Relaxed point defects in Co7Ni3 (Amm2)

Each is one defect in a periodic cell, named by the atoms that it adds and removes. Nearby atoms may have rearranged, and its site needn't be the most stable one. Unless it was free, the lattice is the bulk crystal's, which may come from another functional.

One Ni vacancy (Co63Ni26, net moment 136.6 μB), relaxed in r2SCAN:
89
Lattice="0 -5.313 -8.5335 0 0 -17.0671 10.6078 0 0" pbc="T T T"
Co 1.768 -3.531 -22.183
Co 5.301 -3.544 -22.164
Co 8.842 -3.544 -22.164
Ni 0.012 -3.543 -20.448
Ni 3.524 -3.543 -20.448
Ni 7.072 -3.546 -20.448
Ni 5.296 -3.545 -18.766
Ni 8.848 -3.545 -18.766
Co 0.002 -1.773 -18.762
Co 3.534 -1.773 -18.762
Co 7.072 -1.774 -18.766
Ni 1.768 -3.572 -18.741
Co 0.019 -3.556 -17.068
Co 3.517 -3.556 -17.068
Co 7.072 -3.544 -17.075
Ni 1.768 -1.777 -17.081
Ni 5.303 -1.773 -17.082
Ni 8.841 -1.773 -17.082
Co 1.768 -3.556 -15.384
Co 5.305 -3.539 -15.366
Co 8.838 -3.539 -15.366
Co 3.539 -1.769 -15.359
Co 7.072 -1.774 -15.358
Co 10.605 -1.769 -15.359
Co 1.768 0 -15.375
Co 5.302 0 -15.365
Co 8.842 0 -15.365
Co 0.003 -3.542 -13.641
Co 3.533 -3.542 -13.641
Co 7.072 -3.541 -13.641
Co 1.768 -1.782 -13.65
Co 5.301 -1.769 -13.63
Co 8.842 -1.769 -13.63
Co 0.01 0 -13.645
Co 3.526 0 -13.645
Co 7.072 0 -13.636
Co 1.768 -3.537 -11.923
Co 5.301 -3.542 -11.93
Co 8.843 -3.542 -11.93
Ni 0.012 -1.77 -11.914
Ni 3.524 -1.77 -11.914
Ni 7.072 -1.766 -11.914
Co 1.768 0 -11.918
Co 5.282 0 -11.913
Co 8.861 0 -11.913
Co 0.002 -3.54 -10.228
Co 3.534 -3.54 -10.228
Co 7.072 -3.539 -10.233
Ni 5.296 -1.768 -10.233
Ni 8.848 -1.768 -10.233
Ni 1.768 -1.741 -10.207
Co 0.026 0 -10.202
Co 3.51 0 -10.202
Co 7.072 0 -10.228
Ni 1.768 -3.536 -8.548
Ni 5.303 -3.54 -8.549
Ni 8.841 -3.54 -8.549
Co 0.019 -1.757 -8.535
Co 3.517 -1.757 -8.535
Co 7.072 -1.769 -8.541
Ni 5.298 0 -8.543
Ni 8.845 0 -8.543
Co 1.768 -1.757 -6.851
Co 3.539 -3.544 -6.825
Co 7.072 -3.539 -6.824
Co 10.605 -3.544 -6.825
Co 5.305 -1.773 -6.833
Co 8.838 -1.773 -6.833
Co 0.024 0 -6.848
Co 3.512 0 -6.848
Co 7.072 0 -6.821
Co 0.003 -1.771 -5.108
Co 3.533 -1.771 -5.108
Co 7.072 -1.772 -5.108
Co 1.768 0 -5.101
Co 5.29 0 -5.111
Co 8.854 0 -5.111
Co 1.768 -1.776 -3.389
Co 5.301 -1.771 -3.397
Co 8.843 -1.771 -3.397
Ni 0.006 0 -3.381
Ni 3.53 0 -3.381
Ni 7.072 0 -3.389
Ni 1.768 0 -1.694
Ni 5.303 0 -1.702
Ni 8.84 0 -1.702
Co 3.537 0 -0.007
Co 7.072 0 -0.004
Co 10.606 0 -0.007
